Relaxed structures from a DFT study of these cases:
- (cyclopentadienyl)tris(dimethylamido)hafnium adsorbed on a full inhibitor layer of N,N-dimethylaniline (bound by PhNMe2 → C8H10N* + ½ H2; 2.0 per nm²) on bare W(110)
- the reaction HfCp(NMe2)3 → C11H22HfN3* + H* (by C-H scission; HfCp(NMe2)3 = (cyclopentadienyl)tris(dimethylamido)hafnium) at a full inhibitor layer of N,N-dimethylaniline (bound by PhNMe2 → C8H10N* + ½ H2; 2.0 per nm²) on bare W(110)
- the reaction HfCp(NMe2)3 → Hf(C5H5)(NMe2)2* + NMe2* (HfCp(NMe2)3 = (cyclopentadienyl)tris(dimethylamido)hafnium) at a full inhibitor layer of N,N-dimethylaniline (bound by PhNMe2 → C8H10N* + ½ H2; 2.0 per nm²) on bare W(110)
- (cyclopentadienyl)tris(dimethylamido)hafnium adsorbed on a full inhibitor layer of N,N-dimethylaniline (bound by PhNMe2 → C8H10N* + ½ H2; 2.0 per nm²), less one molecule per cell, on bare W(110)
- the reaction HfCp(NMe2)3 → C11H22HfN3* + H* (by C-H scission; HfCp(NMe2)3 = (cyclopentadienyl)tris(dimethylamido)hafnium) at a full inhibitor layer of N,N-dimethylaniline (bound by PhNMe2 → C8H10N* + ½ H2; 2.0 per nm²), less one molecule per cell, on bare W(110)

They can include metastable forms and reference structures, such as a clean host or a free molecule. Learned potentials proposed many of the starting structures, and made any amorphous part.

A slab (C27H43HfN5W84), relaxed in r2SCAN+rVV10 with the first 42 atoms held:
160
Lattice="12.9382 0 0 -5.9863 11.47 0 0 0 27.5" pbc="T T F"
W 3.862 0.273 6
W 11.586 0.819 6
W 6.373 1.365 6
W 1.159 1.912 6
W 8.883 2.458 6
W 3.669 3.004 6
W -1.545 3.55 6
W 6.179 4.096 6
W 0.965 4.643 6
W 8.69 5.189 6
W 3.476 5.735 6
W -1.738 6.281 6
W 5.986 6.827 6
W 0.772 7.374 6
W 8.497 7.92 6
W 3.283 8.466 6
W -1.931 9.012 6
W 5.793 9.558 6
W 0.579 10.104 6
W -4.635 10.651 6
W 3.09 11.197 6
W 0 0 8.235
W 7.724 0.546 8.235
W 2.51 1.092 8.235
W 10.235 1.639 8.235
W 5.021 2.185 8.235
W -0.193 2.731 8.235
W 7.531 3.277 8.235
W 2.317 3.823 8.235
W 10.042 4.37 8.235
W 4.828 4.916 8.235
W -0.386 5.462 8.235
W 7.338 6.008 8.235
W 2.124 6.554 8.235
W -3.09 7.101 8.235
W 4.635 7.647 8.235
W -0.579 8.193 8.235
W 7.145 8.739 8.235
W 1.931 9.285 8.235
W -3.283 9.832 8.235
W 4.441 10.378 8.235
W -0.772 10.924 8.235
W 3.858 0.261 10.472
W 11.597 0.813 10.488
W 6.361 1.345 10.472
W 1.151 1.89 10.476
W 8.875 2.469 10.455
W 3.665 2.993 10.48
W -1.552 3.541 10.478
W 6.196 4.108 10.455
W 0.967 4.641 10.485
W 8.684 5.201 10.455
W 3.473 5.746 10.457
W -1.748 6.274 10.472
W 5.982 6.814 10.481
W 0.766 7.369 10.465
W 8.493 7.925 10.485
W 3.271 8.469 10.477
W -1.917 9.02 10.469
W 5.793 9.551 10.478
W 0.589 10.098 10.463
W -4.626 10.659 10.484
W 3.089 11.216 10.47
W 7.751 0.517 12.631
W 5.068 2.195 12.603
W 7.532 3.269 12.572
W 2.326 3.795 12.608
W 10.021 4.379 12.647
W -3.077 7.132 12.617
W -0.595 8.149 12.596
W 7.183 8.749 12.624
W 1.911 9.26 12.59
W 12.884 0.009 12.721
W 10.189 1.68 12.69
W -0.175 2.752 12.69
W 4.811 4.878 12.695
W -0.442 5.478 12.652
W 7.336 6.005 12.725
W 4.594 7.676 12.734
W -3.248 9.829 12.716
W -0.721 10.899 12.745
W 2.52 1.103 12.752
W 2.105 6.533 12.751
W 4.424 10.362 12.758
C -1.343 4.312 14.447
C 9.536 0.481 14.623
C 4.408 1.059 14.561
C 3.211 4.964 14.592
C 7.587 7.329 14.555
C 11.603 1.808 14.721
C 5.365 6.181 14.697
C -2.008 10.204 14.734
N -0.629 3.061 14.844
H 10.538 4.309 14.818
C 4.665 4.913 14.841
C 3.213 7.416 14.783
H 7.098 8.282 14.849
C -3.334 10.938 14.752
H 8.467 0.444 14.91
C 12.441 0.597 14.852
C 2.931 0.946 14.869
C 10.178 1.762 14.891
H 4.944 1.969 14.887
H 2.698 4.029 14.885
N 6.814 6.127 14.869
C 2.446 6.189 14.878
C 4.679 7.464 14.884
C 4.285 10.694 14.884
C 5.735 10.808 14.853
C -0.908 11.217 14.862
H -0.877 5.136 15.013
H 8.543 7.284 15.081
H 2.713 8.312 15.15
H -1.903 9.218 15.17
H -4.206 10.518 15.239
H 6.267 9.981 15.305
H 9.619 2.55 15.375
H 0.355 0.636 15.527
H 5.071 4.121 15.453
H -0.019 11.102 15.471
H 2.405 1.586 15.576
H 1.599 6.156 15.556
H 5.116 8.195 15.561
H 3.842 9.965 15.556
H 7.037 4.262 15.812
H 0.814 4.099 15.941
H 8.414 5.353 15.942
C 7.325 5.303 15.966
C 0.154 3.242 16.069
H 0.116 9.14 16.089
H 0.751 2.359 16.274
H -0.518 3.416 16.918
H 6.95 5.663 16.931
Hf -2.159 11.452 16.929
H -3.849 9.047 17.152
C 0.021 9.063 17.175
H 2.86 2.884 17.309
H 7.45 9.718 17.273
H -0.267 8.024 17.401
H 4.39 3.751 17.466
H 1.023 9.214 17.608
N -0.936 10.004 17.714
C -4.494 9.698 17.752
N 4.498 1.667 17.857
C 3.79 2.93 17.885
N -3.923 11.023 17.877
H 6.41 2.537 18.114
H 0.229 0.533 18.28
H 6.292 0.824 18.552
C 5.758 1.775 18.569
C 1.238 0.402 18.706
H -4.619 9.219 18.735
H 1.688 1.391 18.819
H 3.522 3.218 18.914
C -1.064 9.821 19.152
H -1.42 8.81 19.403
H 5.605 2.066 19.618
H -1.771 10.538 19.578
H -0.098 9.963 19.659
H -4.88 11.449 19.714

A slab (C27H43HfN5W84), relaxed in r2SCAN+rVV10 with the first 42 atoms held:
160
Lattice="12.9382 0 0 -5.9863 11.47 0 0 0 27.5" pbc="T T F"
W 3.862 0.273 6
W 11.586 0.819 6
W 6.373 1.365 6
W 1.159 1.912 6
W 8.883 2.458 6
W 3.669 3.004 6
W -1.545 3.55 6
W 6.179 4.096 6
W 0.965 4.643 6
W 8.69 5.189 6
W 3.476 5.735 6
W -1.738 6.281 6
W 5.986 6.827 6
W 0.772 7.374 6
W 8.497 7.92 6
W 3.283 8.466 6
W -1.931 9.012 6
W 5.793 9.558 6
W 0.579 10.104 6
W -4.635 10.651 6
W 3.09 11.197 6
W 0 0 8.235
W 7.724 0.546 8.235
W 2.51 1.092 8.235
W 10.235 1.639 8.235
W 5.021 2.185 8.235
W -0.193 2.731 8.235
W 7.531 3.277 8.235
W 2.317 3.823 8.235
W 10.042 4.37 8.235
W 4.828 4.916 8.235
W -0.386 5.462 8.235
W 7.338 6.008 8.235
W 2.124 6.554 8.235
W -3.09 7.101 8.235
W 4.635 7.647 8.235
W -0.579 8.193 8.235
W 7.145 8.739 8.235
W 1.931 9.285 8.235
W -3.283 9.832 8.235
W 4.441 10.378 8.235
W -0.772 10.924 8.235
W 3.858 0.261 10.472
W 11.598 0.813 10.489
W 6.361 1.345 10.473
W 1.152 1.89 10.476
W 8.876 2.469 10.455
W 3.666 2.992 10.48
W -1.551 3.541 10.478
W 6.195 4.109 10.457
W 0.967 4.64 10.484
W 8.684 5.201 10.454
W 3.473 5.746 10.456
W -1.747 6.273 10.472
W 5.983 6.813 10.482
W 0.766 7.369 10.465
W 8.493 7.924 10.484
W 3.271 8.47 10.477
W -1.917 9.021 10.468
W 5.792 9.551 10.477
W 0.589 10.099 10.463
W -4.626 10.66 10.485
W 3.089 11.217 10.471
W 7.748 0.52 12.631
W 5.065 2.197 12.603
W 7.533 3.271 12.573
W 2.324 3.796 12.606
W 10.02 4.378 12.648
W -3.077 7.131 12.614
W -0.596 8.148 12.594
W 7.182 8.749 12.622
W 1.909 9.262 12.59
W 12.881 0.01 12.724
W 10.189 1.679 12.69
W -0.174 2.752 12.69
W 4.809 4.88 12.696
W -0.444 5.48 12.652
W 7.335 6.006 12.728
W 2.106 6.534 12.748
W 4.591 7.678 12.733
W -3.25 9.826 12.714
W -0.722 10.9 12.746
W 2.525 1.103 12.758
W 4.424 10.362 12.755
C -1.34 4.313 14.449
C 9.532 0.487 14.625
C 4.381 1.06 14.561
C 3.203 4.974 14.587
C 7.575 7.339 14.557
C 11.602 1.81 14.723
C 5.358 6.185 14.697
C -2.021 10.202 14.73
N -0.629 3.061 14.847
H 10.54 4.306 14.818
C 4.656 4.919 14.839
C 3.205 7.424 14.78
C 5.728 10.809 14.847
C -3.351 10.931 14.752
H 8.463 0.452 14.912
C 12.438 0.596 14.853
C 2.908 0.94 14.877
C 10.176 1.765 14.893
H 4.916 1.972 14.884
H 2.687 4.039 14.878
N 6.806 6.135 14.87
C 2.438 6.199 14.877
C 4.672 7.469 14.883
H 7.08 8.288 14.85
C 4.278 10.698 14.881
C -0.924 11.219 14.858
H -0.877 5.136 15.017
H 8.53 7.296 15.083
H 2.706 8.322 15.142
H -1.914 9.216 15.165
H -4.221 10.505 15.235
H 6.258 9.979 15.299
H 9.618 2.558 15.372
H 0.347 0.632 15.534
H 5.056 4.128 15.457
H -0.047 11.113 15.488
H 2.375 1.576 15.582
H 1.589 6.165 15.552
H 5.109 8.199 15.561
H 3.835 9.969 15.553
H 0.82 4.094 15.942
H 7.016 4.288 15.851
H 8.406 5.364 15.943
C 7.318 5.327 15.979
C 0.151 3.244 16.074
H 0.091 9.127 16.08
H 0.737 2.356 16.293
H -0.524 3.433 16.918
H 6.957 5.715 16.939
Hf -2.193 11.415 16.929
H 2.972 2.917 17.196
H -3.949 9.042 17.183
C -0.06 8.988 17.153
H -0.391 7.947 17.302
H 7.369 9.76 17.302
H 4.524 3.701 17.497
H 0.923 9.08 17.642
N -1.014 9.927 17.704
C -4.573 9.72 17.775
N 4.495 1.613 17.864
C 3.848 2.909 17.851
N -3.966 11.031 17.879
H 6.424 2.4 18.231
H 0.209 0.588 18.266
C 5.715 1.668 18.649
C 1.216 0.447 18.69
H 6.206 0.695 18.667
H 1.687 1.429 18.776
H -4.706 9.259 18.766
H 3.51 3.203 18.856
C -1.186 9.683 19.128
H -1.557 8.665 19.323
H -1.9 10.387 19.564
H 1.082 0.053 19.71
H 5.512 1.971 19.687
H -0.234 9.792 19.669

A slab (C27H43HfN5W84), relaxed in r2SCAN+rVV10 with the first 42 atoms held:
160
Lattice="12.9382 0 0 -5.9863 11.47 0 0 0 27.5" pbc="T T F"
W 3.862 0.273 6
W 11.586 0.819 6
W 6.373 1.365 6
W 1.159 1.912 6
W 8.883 2.458 6
W 3.669 3.004 6
W -1.545 3.55 6
W 6.179 4.096 6
W 0.965 4.643 6
W 8.69 5.189 6
W 3.476 5.735 6
W -1.738 6.281 6
W 5.986 6.827 6
W 0.772 7.374 6
W 8.497 7.92 6
W 3.283 8.466 6
W -1.931 9.012 6
W 5.793 9.558 6
W 0.579 10.104 6
W -4.635 10.651 6
W 3.09 11.197 6
W 0 0 8.235
W 7.724 0.546 8.235
W 2.51 1.092 8.235
W 10.235 1.639 8.235
W 5.021 2.185 8.235
W -0.193 2.731 8.235
W 7.531 3.277 8.235
W 2.317 3.823 8.235
W 10.042 4.37 8.235
W 4.828 4.916 8.235
W -0.386 5.462 8.235
W 7.338 6.008 8.235
W 2.124 6.554 8.235
W -3.09 7.101 8.235
W 4.635 7.647 8.235
W -0.579 8.193 8.235
W 7.145 8.739 8.235
W 1.931 9.285 8.235
W -3.283 9.832 8.235
W 4.441 10.378 8.235
W -0.772 10.924 8.235
W 8.686 5.191 10.447
W 3.857 0.263 10.479
W 11.596 0.815 10.487
W 6.365 1.353 10.477
W 1.156 1.891 10.47
W 8.879 2.464 10.463
W 3.674 3.011 10.461
W -1.55 3.54 10.478
W 6.196 4.104 10.458
W 0.966 4.648 10.482
W 3.474 5.747 10.454
W -1.737 6.286 10.48
W 5.982 6.814 10.471
W 0.769 7.369 10.457
W 8.491 7.922 10.484
W 3.273 8.472 10.473
W -1.922 9.027 10.486
W 5.793 9.552 10.485
W 0.575 10.097 10.491
W -4.641 10.643 10.459
W 3.091 11.219 10.469
W 2.555 1.105 12.589
W 5.042 2.166 12.627
W 7.525 3.264 12.573
W 2.34 3.787 12.613
W -0.432 5.481 12.64
W -3.103 7.088 12.602
W 7.19 8.74 12.632
W 1.921 9.255 12.581
W 7.722 0.532 12.667
W 10.19 1.66 12.698
W -0.157 2.749 12.689
W 10.024 4.371 12.652
W 4.809 4.889 12.685
W 7.328 6.002 12.706
W 2.109 6.542 12.729
W 4.599 7.68 12.722
W -0.652 8.156 12.698
W -3.248 9.804 12.702
W 6.947 11.468 12.723
W 4.454 10.375 12.764
W -0.76 10.962 12.764
H 0.967 10.656 13.756
C -1.306 4.302 14.443
C 7.578 7.306 14.54
C -1.456 9.818 14.451
C 3.213 4.961 14.573
C 9.618 0.48 14.693
C 11.686 1.806 14.721
C 5.368 6.157 14.699
N -0.561 3.063 14.823
H 10.59 4.297 14.846
C 4.661 4.898 14.84
C 3.227 7.409 14.77
C 12.521 0.598 14.869
C 10.261 1.761 14.903
H 2.698 4.026 14.865
N 6.813 6.106 14.855
C 2.448 6.191 14.854
C 4.689 7.445 14.873
H 7.113 8.26 14.862
C 4.376 10.695 14.903
C 5.825 10.81 14.878
H 8.566 0.454 15.003
H -0.822 5.14 14.975
H 8.543 7.235 15.034
H 2.743 8.311 15.132
H 0.282 8.498 15.12
C -0.789 8.66 15.095
C -2.803 9.829 15.082
H -3.443 10.705 15.138
H 3.634 1.9 15.268
H 6.365 9.985 15.324
H 9.716 2.554 15.396
H 5.054 4.087 15.437
H 0.459 0.649 15.506
H 5.134 8.179 15.541
H 6.198 2.073 15.609
H 1.613 6.162 15.55
H 3.946 9.94 15.551
H 7.047 4.238 15.788
H 0.812 4.196 15.903
C 7.338 5.276 15.941
H 8.426 5.33 15.904
H 1.082 2.459 15.99
C 0.318 3.23 15.984
C -1.705 8.02 15.998
C -2.9 8.727 16.004
H 1.626 10.125 16.004
C 3.637 1.633 16.347
H 2.742 1.028 16.538
H -1.47 7.159 16.612
H -3.75 8.527 16.641
N 4.826 0.916 16.73
C 6.002 1.747 16.65
H 3.526 2.569 16.921
H -0.266 3.186 16.91
H 6.974 5.632 16.912
H 6.884 1.201 16.995
Hf -1.21 10.362 16.958
C 1.817 9.945 17.068
H 2.334 8.977 17.162
H 5.894 2.649 17.275
H 2.524 10.722 17.402
N 0.591 9.978 17.829
N -2.404 10.258 18.611
H -2.429 8.153 18.72
H 3.44 0.858 18.936
H -3.949 8.928 19.209
C -2.851 9.024 19.224
C 0.855 9.74 19.233
H 1.327 8.758 19.392
H -4.01 11.414 19.371
C -2.909 11.393 19.361
H 1.542 10.495 19.643
H -0.071 9.775 19.807
H -2.542 8.974 20.278
H -2.582 11.349 20.411

A slab (C27H43HfN5W84), relaxed in r2SCAN+rVV10 with the first 42 atoms held:
160
Lattice="12.9382 0 0 -5.9863 11.47 0 0 0 27.5" pbc="T T F"
W 3.862 0.273 6
W 11.586 0.819 6
W 6.373 1.365 6
W 1.159 1.912 6
W 8.883 2.458 6
W 3.669 3.004 6
W -1.545 3.55 6
W 6.179 4.096 6
W 0.965 4.643 6
W 8.69 5.189 6
W 3.476 5.735 6
W -1.738 6.281 6
W 5.986 6.827 6
W 0.772 7.374 6
W 8.497 7.92 6
W 3.283 8.466 6
W -1.931 9.012 6
W 5.793 9.558 6
W 0.579 10.104 6
W -4.635 10.651 6
W 3.09 11.197 6
W 0 0 8.235
W 7.724 0.546 8.235
W 2.51 1.092 8.235
W 10.235 1.639 8.235
W 5.021 2.185 8.235
W -0.193 2.731 8.235
W 7.531 3.277 8.235
W 2.317 3.823 8.235
W 10.042 4.37 8.235
W 4.828 4.916 8.235
W -0.386 5.462 8.235
W 7.338 6.008 8.235
W 2.124 6.554 8.235
W -3.09 7.101 8.235
W 4.635 7.647 8.235
W -0.579 8.193 8.235
W 7.145 8.739 8.235
W 1.931 9.285 8.235
W -3.283 9.832 8.235
W 4.441 10.378 8.235
W -0.772 10.924 8.235
W 8.685 5.191 10.447
W 3.856 0.263 10.479
W 11.596 0.815 10.486
W 6.364 1.354 10.477
W 1.156 1.891 10.471
W 8.879 2.464 10.463
W 3.675 3.011 10.462
W -1.55 3.54 10.478
W 6.196 4.104 10.459
W 0.966 4.647 10.481
W 3.474 5.747 10.454
W -1.738 6.286 10.48
W 5.982 6.815 10.472
W 0.769 7.369 10.456
W 8.49 7.922 10.484
W 3.274 8.474 10.472
W -1.922 9.027 10.485
W 5.794 9.553 10.485
W 0.575 10.097 10.491
W -4.641 10.643 10.46
W 3.091 11.219 10.469
W 2.554 1.106 12.59
W 5.041 2.166 12.626
W 7.526 3.264 12.573
W 2.339 3.788 12.613
W -0.433 5.481 12.64
W -3.104 7.087 12.601
W 7.188 8.74 12.633
W 1.921 9.254 12.581
W 7.723 0.531 12.668
W 10.191 1.66 12.698
W -0.157 2.75 12.689
W 10.024 4.371 12.652
W 4.809 4.889 12.686
W 7.327 6.002 12.707
W 2.108 6.542 12.725
W 4.596 7.679 12.722
W -0.653 8.157 12.699
W -3.249 9.804 12.702
W 6.948 11.469 12.725
W 4.454 10.376 12.765
W -0.76 10.961 12.764
H 0.967 10.655 13.756
C -1.307 4.3 14.443
C -1.456 9.816 14.449
C 7.573 7.31 14.54
C 3.218 4.952 14.577
C 9.622 0.473 14.689
C 11.69 1.803 14.72
C 5.368 6.154 14.701
N -0.559 3.061 14.824
H 10.59 4.293 14.847
C 4.665 4.893 14.844
C 3.225 7.402 14.768
C 12.526 0.595 14.872
C 10.264 1.756 14.899
H 2.705 4.017 14.87
N 6.813 6.107 14.856
C 2.45 6.181 14.85
C 4.687 7.44 14.872
H 7.103 8.26 14.865
C 4.382 10.69 14.904
C 5.83 10.807 14.881
H 8.57 0.447 14.999
H -0.822 5.138 14.975
H 8.539 7.243 15.033
H 2.738 8.303 15.131
H 0.279 8.489 15.119
C -0.792 8.657 15.096
C -2.804 9.83 15.081
H -3.439 10.708 15.14
H 3.611 1.895 15.275
H 6.371 9.983 15.328
H 9.72 2.546 15.401
H 5.065 4.079 15.431
H 0.463 0.648 15.51
H 1.61 6.151 15.54
H 5.129 8.174 15.542
H 6.179 2.067 15.574
H 3.951 9.934 15.551
H 7.05 4.244 15.799
H 0.814 4.196 15.9
C 7.343 5.283 15.945
H 8.431 5.336 15.902
H 1.079 2.458 16
C 0.317 3.232 15.986
C -1.71 8.019 15.999
C -2.904 8.729 16.003
H 1.637 10.098 15.993
C 3.629 1.633 16.356
H 2.736 1.03 16.563
C 5.998 1.745 16.62
H -1.478 7.157 16.612
H -3.754 8.532 16.64
N 4.823 0.916 16.722
H 3.528 2.571 16.928
H -0.27 3.196 16.91
H 6.983 5.645 16.915
H 6.884 1.2 16.954
Hf -1.208 10.362 16.953
C 1.826 9.944 17.062
H 5.9 2.65 17.243
H 2.347 8.979 17.18
H 2.531 10.73 17.378
N 0.599 9.991 17.819
N -2.394 10.259 18.613
H -2.47 8.154 18.704
H 3.499 0.859 18.958
H -3.962 8.964 19.225
C -2.862 9.031 19.222
C 0.865 9.791 19.229
H 1.347 8.819 19.414
H -3.955 11.439 19.427
C -2.855 11.398 19.386
H 1.544 10.564 19.619
H -0.061 9.832 19.803
H -2.537 8.964 20.271
H -2.5 11.338 20.426
